Relaxed structures from a DFT study of these cases:
- Nb (Im-3m)
- pseudomorphic Nb on Au(111)

They can include metastable forms and reference structures, such as a clean host or a free molecule. Learned potentials proposed many of the starting structures, and made any amorphous part.

Whole layers (Au8Nb, net moment 0.3 μB), relaxed in r2SCAN+rVV10 with the first 2 atoms held:
9
Lattice="2.8996 0 0 1.4498 2.5112 0 0 0 38.6" pbc="T T F"
Au 1.45 0.837 2
Au 2.9 1.674 4.367
Au 0 0 6.729
Au 1.45 0.837 9.101
Au 2.9 1.674 11.471
Au 1.45 2.511 13.846
Au 1.45 0.837 16.234
Au 2.9 1.673 18.641
Nb 1.45 2.51 20.951

Whole layers (Au8Nb, net moment 0.3 μB), relaxed in r2SCAN+rVV10 with the first 2 atoms held:
9
Lattice="2.8996 0 0 1.4498 2.5112 0 0 0 38.6" pbc="T T F"
Au 1.45 0.837 2
Au 2.9 1.674 4.367
Au 2.898 0 6.729
Au 1.447 0.837 9.101
Au 2.896 1.673 11.472
Au 4.344 2.51 13.847
Au 1.443 0.837 16.233
Au 2.892 1.674 18.655
Nb 1.441 0.836 20.972

Whole layers (Au8Nb), relaxed in PBEsol with the first 2 atoms held:
9
Lattice="2.8872 0 0 1.4436 2.5004 0 0 0 38.4352" pbc="T T F"
Au 1.444 0.834 1.992
Au 2.887 1.667 4.349
Au 0 0 6.698
Au 1.444 0.834 9.059
Au 2.887 1.667 11.418
Au 0 0 13.781
Au 1.444 0.833 16.155
Au 2.887 1.667 18.549
Nb 1.443 2.5 20.845

Whole layers (Au8Nb), relaxed in rev-vdW-DF2 with the first 2 atoms held:
9
Lattice="2.9225 0 0 1.4612 2.5309 0 0 0 38.9042" pbc="T T F"
Au 1.461 0.844 2.016
Au 2.922 1.687 4.402
Au 0 0 6.782
Au 1.461 0.844 9.174
Au 2.922 1.687 11.563
Au 1.461 2.531 13.957
Au 1.461 0.843 16.363
Au 2.922 1.687 18.788
Nb 1.461 2.53 21.092

Whole layers (Au8Nb, net moment 0.2 μB), relaxed in RPBE with the first 2 atoms held:
9
Lattice="2.9686 0 0 1.4843 2.5709 0 0 0 39.5179" pbc="T T F"
Au 1.484 0.857 2.048
Au 2.969 1.714 4.471
Au 0 0 6.888
Au 1.484 0.857 9.317
Au 2.969 1.714 11.744
Au 0 0 14.177
Au 1.484 0.857 16.625
Au 2.969 1.714 19.094
Nb 0 0 21.408

Whole layers (Au8Nb2), relaxed in r2SCAN+rVV10 with the first 2 atoms held:
10
Lattice="2.8996 0 0 1.4498 2.5112 0 0 0 38.6" pbc="T T F"
Au 1.45 0.837 2
Au 2.9 1.674 4.367
Au 2.899 0.005 6.731
Au 1.448 0.847 9.103
Au 2.896 1.689 11.475
Au 2.896 0.019 13.849
Au 1.443 0.859 16.233
Au 2.884 1.695 18.64
Nb 2.89 0.025 20.973
Nb 2.187 1.294 23.338

Whole layers (Au8Nb2), relaxed in r2SCAN+rVV10 with the first 2 atoms held:
10
Lattice="2.8996 0 0 1.4498 2.5112 0 0 0 38.6" pbc="T T F"
Au 1.45 0.837 2
Au 2.9 1.674 4.367
Au 2.899 0.001 6.73
Au 1.448 0.838 9.101
Au 2.897 1.675 11.471
Au 2.897 0.001 13.843
Au 1.447 0.838 16.227
Au 2.897 1.675 18.636
Nb 2.897 0.001 20.958
Nb 2.896 1.675 23.505

Whole layers (Au8Nb2), relaxed in PBEsol with the first 2 atoms held:
10
Lattice="2.8872 0 0 1.4436 2.5004 0 0 0 38.4352" pbc="T T F"
Au 1.444 0.834 1.992
Au 2.887 1.667 4.349
Au 2.887 0.002 6.699
Au 1.445 0.839 9.059
Au 2.888 1.675 11.419
Au 2.889 0.012 13.781
Au 1.442 0.847 16.151
Au 2.877 1.678 18.546
Nb 2.878 0.013 20.867
Nb 2.18 1.277 23.212

Whole layers (Au8Nb2), relaxed in rev-vdW-DF2 with the first 2 atoms held:
10
Lattice="2.9225 0 0 1.4612 2.5309 0 0 0 38.9042" pbc="T T F"
Au 1.461 0.844 2.016
Au 2.922 1.687 4.402
Au 2.922 0.003 6.782
Au 1.46 0.85 9.172
Au 2.919 1.696 11.561
Au 2.918 0.012 13.953
Au 1.453 0.857 16.355
Au 2.906 1.699 18.78
Nb 2.908 0.014 21.111
Nb 2.198 1.291 23.444

Whole layers (Au8Nb2), relaxed in RPBE with the first 2 atoms held:
10
Lattice="2.9686 0 0 1.4843 2.5709 0 0 0 39.5179" pbc="T T F"
Au 1.484 0.857 2.048
Au 2.969 1.714 4.471
Au 0 0 6.888
Au 1.482 0.856 9.315
Au 2.963 1.711 11.742
Au 4.445 2.567 14.173
Au 1.473 0.851 16.616
Au 2.952 1.704 19.084
Nb 4.44 2.564 21.434
Nb 2.228 1.287 23.754

Whole layers (Au8Nb3), relaxed in r2SCAN+rVV10 with the first 2 atoms held:
11
Lattice="2.8996 0 0 1.4498 2.5112 0 0 0 38.6" pbc="T T F"
Au 1.45 0.837 2
Au 2.9 1.674 4.367
Au 4.343 2.507 6.729
Au 1.435 0.828 9.1
Au 2.877 1.66 11.47
Au 4.321 2.495 13.844
Au 1.417 0.819 16.227
Au 2.86 1.654 18.635
Nb 2.896 0.001 20.968
Nb 2.195 1.27 23.403
Nb 0.027 0.019 25.758

Whole layers (Au8Nb3), relaxed in PBEsol with the first 2 atoms held:
11
Lattice="2.8872 0 0 1.4436 2.5004 0 0 0 38.4352" pbc="T T F"
Au 1.444 0.834 1.992
Au 2.887 1.667 4.349
Au 2.884 0.009 6.699
Au 1.436 0.853 9.059
Au 2.875 1.695 11.419
Au 2.872 0.036 13.782
Au 1.428 0.875 16.152
Au 2.867 1.711 18.549
Nb 2.899 0.063 20.87
Nb 2.204 1.329 23.28
Nb 2.932 0.083 25.601

Whole layers (Au8Nb3), relaxed in rev-vdW-DF2 with the first 2 atoms held:
11
Lattice="2.9225 0 0 1.4612 2.5309 0 0 0 38.9042" pbc="T T F"
Au 1.461 0.844 2.016
Au 2.922 1.687 4.402
Au 1.463 2.53 6.782
Au 1.464 0.841 9.172
Au 2.925 1.682 11.561
Au 1.465 2.524 13.954
Au 1.468 0.835 16.357
Au 2.929 1.675 18.784
Nb 0.039 0.006 21.114
Nb 2.255 1.285 23.521
Nb 0.069 0.023 25.838

Whole layers (Au8Nb3), relaxed in RPBE with the first 2 atoms held:
11
Lattice="2.9686 0 0 1.4843 2.5709 0 0 0 39.5179" pbc="T T F"
Au 1.484 0.857 2.048
Au 2.969 1.714 4.471
Au 0.002 0.001 6.888
Au 1.487 0.859 9.316
Au 2.971 1.716 11.743
Au 0.004 0.003 14.176
Au 1.491 0.863 16.621
Au 2.975 1.72 19.094
Nb 0.039 0.023 21.442
Nb 2.286 1.322 23.859
Nb 0.065 0.04 26.177

Whole layers (Au8Nb), relaxed in r2SCAN+rVV10 with the first 2 atoms held:
9
Lattice="2.8996 0 0 1.4498 2.5112 0 0 0 38.6" pbc="T T F"
Au 1.45 0.837 2
Au 2.9 1.674 4.367
Au 1.45 2.51 6.728
Au 1.45 0.834 9.099
Au 2.9 1.67 11.468
Au 1.45 2.506 13.865
Au 1.45 0.832 16.266
Nb 2.9 1.67 18.594
Au 1.45 2.507 20.927

Whole layers (Au8Nb), relaxed in r2SCAN+rVV10 with the first 2 atoms held:
9
Lattice="2.8996 0 0 1.4498 2.5112 0 0 0 38.6" pbc="T T F"
Au 1.45 0.837 2
Au 2.9 1.674 4.367
Au 0.006 0.001 6.729
Au 1.464 0.838 9.1
Au 2.921 1.676 11.469
Au 0.028 0.003 13.866
Au 1.483 0.84 16.272
Nb 2.934 1.678 18.58
Au 1.484 0.841 20.891

Whole layers (Au8Nb), relaxed in PBEsol with the first 2 atoms held:
9
Lattice="2.8872 0 0 1.4436 2.5004 0 0 0 38.4352" pbc="T T F"
Au 1.444 0.834 1.992
Au 2.887 1.667 4.349
Au 0.004 0 6.699
Au 1.453 0.835 9.059
Au 2.902 1.669 11.419
Au 0.019 0.002 13.801
Au 1.467 0.836 16.197
Nb 2.913 1.67 18.492
Au 1.469 0.836 20.789

Whole layers (Au8Nb), relaxed in rev-vdW-DF2 with the first 2 atoms held:
9
Lattice="2.9225 0 0 1.4612 2.5309 0 0 0 38.9042" pbc="T T F"
Au 1.461 0.844 2.016
Au 2.922 1.687 4.402
Au 0.005 0.001 6.781
Au 1.472 0.845 9.17
Au 2.939 1.689 11.558
Au 0.021 0.002 13.973
Au 1.486 0.846 16.396
Nb 2.948 1.69 18.698
Au 1.486 0.846 21.004

Whole layers (Au8Nb), relaxed in RPBE with the first 2 atoms held:
9
Lattice="2.9686 0 0 1.4843 2.5709 0 0 0 39.5179" pbc="T T F"
Au 1.484 0.857 2.048
Au 2.969 1.714 4.471
Au 0.013 0.001 6.888
Au 1.511 0.86 9.316
Au 3.008 1.718 11.742
Au 0.051 0.005 14.204
Au 1.545 0.863 16.672
Nb 3.031 1.72 18.99
Au 1.547 0.863 21.315
